Relaxed surfaces of Mg5GaIn2 (I4/mcm)

Miller indices refer to the conventional cell with roughly a = 11.0 Å, c = 5.6 Å. A slab's termination, or an adsorbate's site, needn't be the most stable one. Unless it was free, the lattice is the bulk crystal's, which may come from another functional.

A (101) slab (6 Ga, 12 In and 30 Mg atoms), relaxed in LDA:
48
Lattice="8.2461 0 0 0.9375 8.1926 0 0 0 28.4902" pbc="T T F"
Mg 3.899 0.482 7.648
Mg 5.776 5.673 7.69
In 5.686 2.702 8.04
Mg 2.835 3.563 8.036
In 8.665 5.219 7.954
Ga 1.286 1.146 8.196
Mg 6.943 0.001 8.346
Mg 2.786 6.669 8.93
Mg 8.038 2.956 9.758
Mg 5.053 4.377 10.327
In 5.399 7.266 10.255
Mg 2.983 1.609 10.5
Ga 0.402 0.354 10.592
Mg 8.036 6.142 10.815
In 2.079 4.379 10.946
Mg 6.046 1.256 11.377
Mg 3.009 6.883 12.203
In 6.911 3.806 12.608
Mg 0.974 2.033 12.886
Mg 4.05 3.728 12.959
Ga 8.681 7.793 12.998
Mg 6.102 6.57 13.245
In 3.656 0.858 13.388
Mg 0.995 5.108 13.868
Mg 6.313 1.411 14.622
In 3.652 5.662 15.102
Mg 2.144 8.143 15.246
Mg 3.259 2.792 15.531
Ga 7.811 6.919 15.492
Mg 6.335 4.487 15.604
In 0.397 2.713 15.882
Mg 5.237 7.83 16.287
Mg 1.263 5.264 17.113
In 5.23 2.141 17.544
Mg 7.519 0.377 17.675
Ga 6.907 6.166 17.899
Mg 4.325 4.911 17.99
Mg 2.256 2.143 18.163
In 2.847 7.447 18.235
Mg 7.516 3.564 18.732
Mg 5.46 8.044 19.56
Mg 8.611 6.518 20.144
Ga 6.023 5.374 20.294
In 6.889 1.301 20.536
Mg 4.474 2.956 20.455
In 1.622 3.818 20.45
Mg 1.532 0.847 20.801
Mg 3.409 6.038 20.843

A (211) slab (6 Ga, 12 In and 30 Mg atoms), relaxed in LDA with the first 16 atoms held:
48
Lattice="8.2461 0 0 -2.8125 11.0423 0 0 0 24.8885" pbc="T T F"
Mg 4.264 7.876 10.851
Mg 6.139 0.232 11.136
Mg 1.029 1.836 11.111
Mg 3.186 4.59 11.524
Ga -2.344 10.112 11.524
In 0.282 4.901 11.831
In 3.654 1.841 12.443
Mg 6.28 3.173 12.434
In 1.779 9.201 12.445
Mg -0.846 7.869 12.455
In 5.152 6.141 13.057
Ga 7.777 0.931 13.364
Mg 2.248 6.452 13.364
Mg 4.405 9.206 13.777
Mg -0.705 10.811 13.752
Mg 1.17 3.167 14.038
Mg 6.199 4.33 7.498
Mg 5.482 7.352 7.542
Mg -0.015 9.205 7.612
Ga -0.215 6.43 7.946
Mg 5.027 0.218 7.978
In 2.829 8.406 8.095
In 2.055 1.129 8.199
In 3.561 5.478 8.664
Mg 5.251 10.255 8.729
In 7.142 2.024 8.893
Mg 1.003 4.078 8.881
Mg 4.237 2.63 9.57
Ga -1.365 8.209 9.775
Mg 6.208 5.515 10.25
Mg 1.247 7.149 10.214
Mg 0.213 10.511 10.477
Mg 5.221 0.531 14.412
Mg -0.774 5.527 14.639
Mg 4.187 3.893 14.674
Ga 6.799 2.833 15.113
Mg 1.197 8.413 15.319
Mg 4.43 6.964 16.007
In -1.708 9.019 15.996
Mg 0.183 0.787 16.16
In 1.872 5.565 16.224
In 3.379 9.914 16.69
In 2.605 2.636 16.794
Ga 5.649 4.613 16.943
Mg 0.406 10.824 16.911
Mg 5.449 1.838 17.276
Mg -0.049 3.691 17.346
Mg -0.765 6.713 17.391

A (001) slab (8 Ga, 16 In and 40 Mg atoms), relaxed in LDA:
64
Lattice="10.9788 0 0 0 10.9788 0 0 0 25.4616" pbc="T T F"
Mg 5.489 0 6.94
Ga 0 0 7.593
In 7.29 1.855 8.313
In 3.689 9.124 8.313
Mg 2.476 0.753 8.572
Mg 4.749 3.16 8.645
Mg 6.23 7.819 8.645
Mg 8.503 10.226 8.572
Mg 10.131 2.404 8.804
In 1.934 3.574 8.84
In 9.044 7.405 8.84
Mg 0.848 8.575 8.804
Mg 7.843 4.656 8.862
Mg 3.136 6.323 8.862
Mg 0 5.489 9.727
Mg 5.489 0 9.828
Ga 0 0 10.14
Ga 5.489 5.489 10.094
In 3.669 1.805 11.239
In 7.31 9.174 11.239
Mg 8.546 0.853 11.3
Mg 6.319 3.102 11.331
Mg 4.659 7.876 11.331
Mg 2.432 10.126 11.3
Mg 0.834 2.419 11.496
In 9.172 3.685 11.491
Mg 3.119 4.658 11.512
Mg 7.859 6.321 11.512
In 1.806 7.293 11.491
Mg 10.145 8.56 11.496
Ga 0 0 12.698
Mg 5.489 0 12.724
Mg 0 5.489 12.738
Ga 5.489 5.489 12.764
Mg 2.37 0.831 13.949
Mg 8.609 10.148 13.949
In 7.296 1.804 13.971
Mg 4.655 3.07 13.966
Mg 6.324 7.908 13.966
In 3.683 9.175 13.971
Mg 10.149 2.387 14.131
Mg 0.83 8.592 14.131
In 1.821 3.684 14.222
Mg 7.922 4.636 14.161
Mg 3.057 6.342 14.161
In 9.158 7.295 14.222
Ga 5.489 5.489 15.322
Ga 0 0 15.368
Mg 0 5.489 15.634
Mg 5.489 0 15.735
Mg 8.626 0.833 16.6
In 3.555 1.915 16.622
In 7.424 9.063 16.622
Mg 2.353 10.146 16.6
Mg 6.337 3.086 16.658
Mg 4.642 7.893 16.658
Mg 0.741 2.33 16.817
Mg 10.238 8.649 16.817
Mg 3.014 4.737 16.89
Mg 7.965 6.242 16.89
In 9.178 3.635 17.148
In 1.801 7.344 17.148
Ga 5.489 5.489 17.868
Mg 0 5.489 18.522

A (112) slab (8 Ga, 16 In and 40 Mg atoms), relaxed in LDA:
64
Lattice="8.2461 0 0 0 15.5263 0 0 0 25.5473" pbc="T T F"
Mg 6.385 11.645 7.325
In 3.476 11.645 7.439
Mg 0.984 10.155 7.619
Mg 0.984 13.134 7.619
Mg 3.87 8.971 8.414
Mg 3.87 14.318 8.414
Ga 1.341 7.829 9.001
Ga 1.341 15.46 9.001
In 5.301 1.139 9.115
In 5.301 6.624 9.115
Mg 6.999 8.899 9.415
Mg 6.999 14.39 9.415
Mg 8.047 2.133 9.796
Mg 8.047 5.631 9.796
Mg 5.034 3.882 9.868
In 7.836 11.645 9.912
Mg 4.918 11.645 9.991
In 1.945 3.882 10.633
Mg 1.959 10.087 10.654
Mg 1.959 13.202 10.654
Mg 2.964 1.156 10.927
Mg 2.964 6.607 10.927
Ga 0.425 7.804 11.511
In 4.589 9.06 11.467
In 4.589 14.229 11.467
Ga 0.425 15.486 11.511
Mg 6.073 1.089 12.062
Mg 6.073 6.674 12.062
In 6.944 3.882 12.26
Mg 7.22 10.028 12.453
Mg 7.22 13.261 12.453
Mg 4.021 3.882 12.679
Mg 4.225 11.645 12.868
Mg 1.026 2.265 13.094
Mg 1.026 5.498 13.094
In 1.302 11.645 13.288
Mg 2.173 8.852 13.486
Mg 2.173 14.437 13.486
Ga 7.821 0.04 14.036
Ga 7.821 7.723 14.036
In 3.658 1.297 14.08
In 3.658 6.466 14.08
Mg 5.282 8.92 14.621
Mg 5.282 14.37 14.621
Mg 6.288 2.324 14.893
Mg 6.288 5.439 14.893
In 6.301 11.645 14.915
In 0.411 3.882 15.635
Mg 3.328 3.882 15.556
Mg 3.212 11.645 15.679
Mg 0.199 9.896 15.751
Mg 0.199 13.394 15.751
Mg 1.247 1.136 16.133
Mg 1.247 6.627 16.133
In 2.945 8.902 16.433
In 2.945 14.387 16.433
Ga 6.905 0.066 16.546
Ga 6.905 7.697 16.546
Mg 4.376 1.208 17.134
Mg 4.376 6.555 17.134
Mg 7.262 2.392 17.928
Mg 7.262 5.371 17.928
In 4.77 3.882 18.109
Mg 1.861 3.882 18.222

A (321) slab (8 Ga, 16 In and 40 Mg atoms), relaxed in LDA with the first 30 atoms held:
64
Lattice="8.2461 0 0 3.5585 15.2171 0 0 0 24.1302" pbc="T T F"
Mg 3.186 4.232 10.062
Ga 4.965 11.84 10.062
Mg 7.4 7.638 10.172
Mg 6.603 14.172 10.175
Mg 1.029 1.459 10.328
In 8.528 4.607 10.285
Mg 7.541 10.806 10.719
Mg 9.697 15.125 10.74
Mg 4.405 9.256 11.132
In 5.152 6.107 11.175
Mg 6.28 3.076 11.287
Mg 10.635 11.759 11.285
Mg 2.248 6.483 11.397
Ga 4.027 14.091 11.397
In 3.654 1.787 11.619
In 8.15 13.431 12.512
Ga 7.777 1.126 12.733
Mg 9.557 8.734 12.733
Mg 1.17 3.458 12.846
Mg 5.525 12.141 12.843
Mg 7.4 5.962 12.999
In 6.653 9.11 12.956
Mg 2.107 0.092 13.39
Mg 4.264 4.411 13.411
In 3.276 10.61 13.845
Mg 10.776 13.758 13.802
Mg 5.201 1.045 13.955
Mg 4.405 7.579 13.958
Ga 6.84 3.377 14.068
Mg 8.619 10.986 14.068
In 3.446 4.858 7.208
Ga 6.762 7.371 7.449
In 2.155 0.177 7.637
Mg 1.174 3.126 7.642
Mg 8.394 9.586 7.561
Mg 8.639 14.725 7.678
Mg 6.402 12.274 7.782
Mg 9.333 6.415 8.014
Mg 3.394 10.6 8.159
Mg 4.152 2.201 8.28
In 7.012 1.694 8.41
Mg 6.213 4.766 8.36
Ga 5.86 9.559 8.541
Mg 4.17 7.328 8.595
Mg 3.458 13.852 8.635
In 9.235 12.159 8.653
In 10.034 8.872 9.829
In 1.771 6.345 14.302
Mg 8.346 1.365 15.495
In 2.569 3.058 15.477
Mg 7.634 7.889 15.535
Ga 5.945 5.659 15.59
In 4.793 13.524 15.72
Mg 5.592 10.452 15.77
Mg 7.653 13.017 15.85
Mg 8.41 4.618 15.972
Mg 2.472 8.803 16.116
Mg 5.402 2.943 16.349
Mg 3.166 0.492 16.452
Mg 10.631 12.091 16.488
In 9.65 15.04 16.493
Mg 3.411 5.631 16.569
Ga 5.043 7.846 16.681
In 8.359 10.359 16.922

A (111) slab (10 Ga, 20 In and 50 Mg atoms), relaxed in LDA with the first 24 atoms held:
80
Lattice="12.3068 0 0 -2.5127 12.0475 0 0 0 25.6417" pbc="T T F"
In 7.785 8.679 10.936
Mg 1.979 1.276 11.054
Mg 4.052 3.826 11.054
In 9.041 0.985 11.691
In 3.266 9.019 11.691
Mg 8.255 6.179 12.327
Mg 10.328 8.729 12.327
In 4.522 1.326 12.445
Mg 11.584 1.996 12.647
Mg 2.796 6.324 12.647
Mg -0.628 5.513 12.821
Ga 5.525 5.513 12.821
Ga -1.884 11.537 12.821
Mg 4.269 11.537 12.821
Mg 6.876 3.006 12.994
Mg 0.845 10.726 12.994
In 1.631 3.676 13.197
Mg 5.62 8.321 13.315
Mg 7.693 10.871 13.315
In 9.419 4.017 13.951
In 0.375 8.03 13.951
Mg 2.101 1.177 14.587
Mg 4.174 3.726 14.587
In 8.163 8.371 14.705
In 5.402 6.96 7.525
In 4.634 1.198 7.974
In 4.42 11.434 7.97
Mg 2.357 3.022 8.077
Mg 5.414 4.089 8.092
Mg 10.709 4.162 8.06
Mg 0.447 6.739 8.055
Mg 6.954 9.392 8.1
Mg -0.615 11.948 8.197
Ga 8.065 3.455 8.398
Ga 0.546 9.48 8.368
Mg 3.228 8.729 8.605
Mg 9.39 1.023 8.659
Mg 8.041 6.281 8.823
In 3.019 5.749 8.911
Mg 10.141 8.862 8.868
In -0.13 1.868 8.978
Mg 6.616 1.689 10.139
In 10.701 6.274 10.131
Mg 2.058 11.23 10.132
Mg 0.777 4.359 10.381
Mg 8.962 11.427 10.398
Mg 5.302 6.988 10.512
Mg 5.574 10.483 10.489
Ga 6.762 4.486 10.565
Ga -0.652 10.501 10.583
Mg 9.494 3.701 10.872
Mg 0.687 8.015 10.858
Mg 8.966 1.302 14.769
Mg 2.954 9.035 14.784
Ga 11.698 0.516 15.077
Ga 4.293 6.549 15.059
Mg -1.661 10.062 15.13
Mg 6.986 5.623 15.244
Mg 10.374 6.567 15.152
Mg 5.377 0.643 15.261
Mg -0.463 3.314 15.502
Mg 1.583 5.82 15.51
In 5.246 10.776 15.511
In 6.283 3.134 16.664
In 0.621 11.301 16.73
Mg 5.806 8.188 16.773
Mg 7.906 10.769 16.819
Mg 9.07 3.98 16.983
Mg 0.412 8.321 17.037
Ga 10.395 1.547 17.244
Ga 3.095 7.57 17.274
Mg 4.256 5.102 17.445
Mg 8.993 7.658 17.542
Mg 7.751 0.84 17.581
Mg 0.739 0.913 17.55
Mg 3.796 1.98 17.565
Mg 3.194 10.311 17.586
In 1.52 3.804 17.668
In -0.779 5.616 17.672
In -1.762 10.09 18.117

A (411) slab (10 Ga, 20 In and 50 Mg atoms), relaxed in LDA with the first 24 atoms held:
80
Lattice="11.3949 0 0 1.2183 12.2463 0 0 0 25.3128" pbc="T T F"
In 9.969 9.228 10.656
Mg 1.627 5.391 10.855
Mg 6.814 9.891 10.938
Ga 2.236 11.514 10.855
Mg 5.799 2.355 11.973
Ga 10.377 0.733 12.056
Mg 10.986 6.856 12.056
In 2.644 3.019 12.255
Mg 3.998 9.981 12.493
Mg 9.053 11.751 12.463
Mg 8.069 4.968 12.633
In 2.371 7.587 12.656
In 6.171 7.589 12.657
Mg 11.869 10.209 12.68
Mg 10.885 3.425 12.85
Mg 4.544 5.195 12.82
In 5.898 12.158 13.058
Mg 1.525 0.575 13.34
Ga 8.342 2.198 13.257
Mg 8.951 8.321 13.257
Mg 1.729 5.286 14.375
Ga 6.307 3.663 14.458
Mg 6.916 9.786 14.458
In 9.969 5.949 14.657
Mg 7.995 0.363 7.337
Mg 3.408 8.838 7.417
Ga 7.918 7.008 7.495
In 11.532 9.758 7.582
Mg 5.357 5.945 7.67
In 2.942 1.718 7.76
Mg 0.883 4.009 7.804
Mg 8.353 4.341 7.847
Mg 5.865 11.442 7.837
In 10.241 2.031 7.941
Mg 5.829 2.411 8.137
Mg 8.615 9.693 8.072
Mg 2.365 11.724 8.091
In 2.352 6.366 8.187
Ga 6.084 8.623 8.255
Mg 10.682 7.01 8.394
Mg 3.64 3.889 9.513
Ga 4.24 10.077 9.694
Mg 11.009 11.796 9.696
In 6.526 0.161 9.907
Mg 1.634 8.789 10.053
Mg 0.744 2.025 10.218
In 6.347 4.675 10.19
In 10.224 4.659 10.16
Mg 8.012 7.077 10.27
Mg 4.418 7.294 10.297
Mg 3.521 0.543 10.469
Mg 8.503 2.317 10.454
Mg 3.803 2.387 14.844
Mg 10.216 0.613 14.859
Mg 4.125 7.883 15.016
Mg 11.925 8.099 15.043
Mg 6.58 0.905 15.095
In 2.196 10.502 15.123
In 9.713 10.517 15.153
Mg 6.909 6.387 15.259
In 0.798 2.769 15.406
Mg 8.929 3.38 15.617
Ga 4.302 5.099 15.618
Mg 4.902 11.288 15.8
Mg 9.255 8.167 16.919
Ga 2.459 6.553 17.058
In 6.191 8.81 17.126
Mg 1.495 0.519 17.176
Mg 6.177 3.452 17.222
Mg 11.323 5.483 17.24
In 8.479 0.899 17.372
Mg 2.677 3.735 17.476
Mg 11.584 10.836 17.466
Mg 7.66 11.167 17.509
In 4.382 1.212 17.553
Mg 3.186 9.232 17.643
In 8.406 5.418 17.731
Ga 12.02 8.169 17.817
Mg 5.135 6.338 17.895
Mg 10.724 2.567 17.976

A (301) slab (8 Ga, 16 In and 40 Mg atoms), relaxed in LDA with the first 22 atoms held:
64
Lattice="10.9788 0 0 5.4894 9.9855 0 0 0 26.5698" pbc="T T F"
Mg 7.845 5.786 11.08
Mg 6.299 8.958 11.317
In 1.829 2.012 11.755
In 9.15 8.668 11.757
Mg 4.679 1.723 12.196
Mg 3.134 4.895 12.433
Ga 5.489 6.502 12.521
Mg 10.979 6.502 12.521
Mg 14.113 8.108 12.608
Mg 10.169 1.295 12.846
In 7.318 1.005 13.286
In 9.15 4.335 13.284
Mg 6.299 4.045 13.724
Mg 7.845 7.218 13.962
Ga 5.489 8.824 14.049
Mg 10.979 8.824 14.049
Mg 2.356 0.445 14.137
Mg 11.789 3.618 14.374
In 3.661 3.328 14.814
In 12.807 6.658 14.812
Mg 4.679 6.368 15.253
Mg 14.113 9.54 15.49
In 3.585 5.782 7.491
Mg 11.812 4.87 7.841
Mg 13.228 8.277 8.047
Mg 5.236 9.042 7.976
Mg 7.832 1.522 8.108
Ga 11.043 9.816 8.122
Mg 6.152 4.468 8.373
In 9.072 4.34 8.553
In 7.423 7.393 8.709
Mg 11.197 1.895 8.983
Mg 10.247 7.287 9.13
Mg 3.024 0.265 9.235
Ga 5.346 1.965 9.379
Mg 3.073 3.55 9.502
Mg 4.683 6.739 9.987
In 9.197 0.044 10.271
In 12.793 6.384 10.277
Mg 11.85 9.464 10.817
Mg 7.847 2.706 10.929
Mg 10.901 4.104 10.906
Ga 5.437 4.135 11.035
Ga 11.031 1.205 15.535
Mg 8.621 2.635 15.64
Mg 5.568 1.236 15.664
Mg 10.107 5.861 15.753
In 7.271 5.296 16.299
In 9.164 8.942 16.292
Mg 6.296 8.587 16.583
Mg 2.417 1.79 17.067
Ga 11.123 3.375 17.191
Mg 13.444 5.075 17.335
Mg 11.71 8.038 17.439
Mg 5.271 3.446 17.587
In 14.534 7.933 17.861
In 7.396 1 18.017
Mg 10.316 0.872 18.196
Ga 10.914 5.51 18.448
Mg 8.636 3.819 18.461
Mg 8.729 7.049 18.523
Mg 5.742 6.284 18.594
Mg 4.656 0.47 18.729
In 7.394 9.544 19.079

A (110) slab (16 Ga, 32 In and 80 Mg atoms), relaxed in LDA:
128
Lattice="11.3949 0 0 4.8876 15.154 0 0 0 29.8663" pbc="T T F"
Mg 7.271 2.826 6.814
Mg 10.251 2.885 6.863
In 8.703 0.276 7.337
In 8.817 5.437 7.32
In 4.538 2.827 7.483
In 1.605 2.893 7.47
Mg 5.865 0.213 7.855
Mg 11.663 5.51 7.876
Mg 7.554 8 8.707
Mg 14.873 12.875 8.719
Mg 10.737 8.521 8.839
Mg 11.093 0.718 8.898
Mg 6.427 4.965 8.894
Mg 11.662 12.306 8.88
Mg 2.939 0.909 9.112
Mg 3.188 4.803 9.122
In 5.546 10.441 9.3
In 8.725 2.827 9.544
Mg 13.933 10.053 9.635
In 13.183 7.262 9.704
Mg 8.559 10.819 9.684
In 9.239 13.629 9.658
Mg 4.695 7.539 9.857
Mg 6.343 13.326 9.884
Mg 5.643 2.26 10.236
Mg 11.861 3.413 10.208
Mg 9.518 5.852 10.155
Mg 12.868 14.972 10.174
Ga 11.263 10.376 10.891
Ga 6.998 6.639 11.147
Ga 9.084 8.461 11.051
Ga 13.347 12.364 11.071
Ga 3.05 2.85 11.212
Ga 15.413 14.205 11.166
Ga 1.13 0.847 11.268
Ga 4.99 4.837 11.269
Mg 6.592 9.301 12.037
Mg 4.452 11.567 12.049
Mg 3.737 0.181 12.137
Mg 9.878 1.68 12.101
Mg 7.626 3.991 12.107
Mg 2.388 5.508 12.137
Mg 10.817 13.036 12.107
Mg 11.585 7.785 12.153
In 3.303 8.631 12.209
In 7.742 12.279 12.26
In 10.746 4.748 12.443
In 6.774 0.912 12.495
Mg 9.501 10.213 13.216
Mg 8.812 6.749 13.316
Mg 12.909 10.651 13.271
Mg 1.27 2.744 13.398
Mg 4.857 2.898 13.382
Mg 5.262 6.65 13.358
Mg 13.562 14.069 13.35
Mg 5.779 14.222 13.405
Mg 13.812 7.616 14.831
Mg 4.459 9.499 14.819
Mg 6.555 11.349 14.842
In 2.946 0.914 14.944
In 10.544 0.943 14.894
Mg 9.741 3.79 14.929
In 6.909 4.689 14.938
In 3.268 4.782 14.928
Mg 11.83 5.681 14.938
In 7.231 8.557 14.923
In 11.238 12.308 14.949
In 15.221 12.317 14.918
Mg 7.76 1.855 15.036
In 11.027 8.528 14.973
Mg 8.509 13.276 15.024
Mg 10.605 15.127 15.047
Mg 4.915 2.822 16.508
Mg 5.32 6.573 16.485
Mg 8.907 6.728 16.469
Mg 9.285 10.403 16.462
Mg 12.897 10.557 16.516
Mg 1.365 2.722 16.551
Mg 13.55 13.974 16.595
Mg 5.563 14.412 16.651
In 10.825 4.723 17.423
In 3.403 8.559 17.371
In 7.322 12.346 17.607
In 6.874 0.84 17.657
Mg 9.986 1.686 17.713
Mg 7.788 3.964 17.73
Mg 6.44 9.29 17.729
Mg 3.584 0.17 17.83
Mg 2.55 5.48 17.76
Mg 11.694 7.791 17.765
Mg 4.247 11.59 17.759
Mg 10.612 13.059 17.818
Ga 5.186 4.635 18.598
Ga 9.046 8.624 18.598
Ga 3.179 2.832 18.72
Ga 7.126 6.621 18.654
Ga 11.046 10.42 18.7
Ga 1.093 1.01 18.815
Ga 13.112 12.261 18.796
Ga 15.196 14.249 18.975
Mg 4.533 7.211 19.63
Mg 12.054 3.619 19.712
Mg 9.711 6.058 19.659
Mg 13.591 9.653 19.692
Mg 5.482 1.932 20.009
Mg 8.721 11.299 19.982
In 8.388 2.21 20.163
In 5.825 10.996 20.208
Mg 6.505 13.806 20.182
Mg 12.526 14.573 20.231
In 12.847 6.644 20.322
In 9.519 14.185 20.566
Mg 6.988 4.668 20.744
Mg 7.237 8.562 20.754
Mg 10.834 0.95 21.027
Mg 3.75 4.506 20.972
Mg 10.478 8.753 20.969
Mg 14.797 12.32 20.987
Mg 11.586 11.751 21.147
Mg 2.623 1.472 21.159
Mg 9.908 3.961 21.99
Mg 4.311 9.258 22.011
In 5.638 6.644 22.384
In 8.571 6.578 22.396
In 1.359 4.034 22.546
In 12.869 9.195 22.53
Mg 11.321 6.586 23.003
Mg 2.905 6.645 23.052
